Relaxed structures: GaAs0.9375P0.0625/In0.4375Ga0.5625As on GaAs(001)

Each layer is strained to the substrate's lattice, and an alloy is one quasirandom cell.

A superlattice of the two layers (As47Ga38In10P), relaxed in r2SCAN:
96
Lattice="7.9917 0 0 0 7.9917 0 0 0 34.9492" pbc="T T T"
Ga 4.008 4.01 0.709
Ga 7.978 4.009 0.656
Ga 4.008 7.975 0.712
Ga 7.978 7.978 0.664
As 1.985 0 2.088
As 1.984 3.994 2.084
As 6.007 4.012 2.112
As 6.006 7.974 2.116
Ga 1.988 1.998 3.509
Ga 6.003 1.998 3.512
Ga 1.99 5.992 3.504
Ga 5.999 5.992 3.536
As 0.001 1.998 4.943
As 3.994 1.998 4.916
As 0.006 5.993 4.935
As 3.987 5.993 4.924
Ga 3.993 0.001 6.335
Ga 3.993 3.994 6.336
Ga 0.002 4.004 6.352
Ga 0.002 7.982 6.352
As 2.003 4.003 7.758
As 5.988 4.004 7.755
As 2.003 7.983 7.758
As 5.988 7.982 7.755
Ga 1.995 1.998 9.151
Ga 5.997 1.998 9.152
Ga 2.039 5.993 9.189
Ga 5.953 5.993 9.189
As 3.994 1.998 10.544
P 3.995 5.993 10.544
As 0.002 1.999 10.574
As 0.001 5.992 10.576
Ga 3.994 4.04 11.905
Ga 3.994 7.946 11.903
Ga 0.003 3.996 11.997
Ga 0.003 7.991 11.99
As 2.037 4.003 13.371
As 5.955 3.997 13.358
As 2.035 7.984 13.365
As 5.957 7.991 13.352
Ga 2.053 1.995 14.78
Ga 5.938 1.995 14.776
Ga 2.043 5.997 14.793
Ga 5.953 5.997 14.758
As 7.99 1.996 16.087
As 7.977 5.994 16.082
As 3.998 1.989 16.294
As 4.02 6.003 16.266
Ga 4.013 4.01 17.696
In 7.966 4.001 17.711
Ga 4.012 7.977 17.736
In 7.968 7.984 17.714
As 2.1 4.074 19.176
As 2.082 7.913 19.211
As 5.903 0.008 19.29
As 5.882 3.989 19.256
In 2.041 2.014 20.734
Ga 5.932 2.014 20.703
Ga 2.049 5.977 20.675
Ga 5.945 5.979 20.676
As 7.99 5.916 22.03
As 7.872 2.091 22.16
As 4.001 5.992 22.161
As 4.104 1.992 22.295
Ga 4.023 4.032 23.627
Ga 7.944 4.044 23.608
Ga 4.038 7.948 23.636
In 7.955 7.958 23.64
As 1.998 4.002 24.971
As 2.111 0.003 25.078
As 5.972 4.102 25.095
As 5.884 7.892 25.2
In 2.081 2.033 26.671
In 5.934 2.029 26.677
In 2.065 5.967 26.669
Ga 5.932 5.969 26.666
As 7.889 5.987 28.067
As 0.014 2.002 28.194
As 4.107 5.968 28.301
As 4.008 2.017 28.432
In 7.954 7.946 29.744
Ga 4.043 4.034 29.81
In 7.953 4.038 29.757
Ga 4.044 7.949 29.771
As 2.082 4.114 31.234
As 2.09 7.87 31.214
As 5.911 7.988 31.349
As 5.917 3.998 31.369
In 2.025 1.992 32.707
Ga 5.951 1.993 32.773
Ga 2.037 5.997 32.757
Ga 5.967 5.998 32.774
As 7.91 1.993 34.22
As 0.008 5.998 34.155
As 3.997 5.995 34.226
As 4.065 1.995 34.293
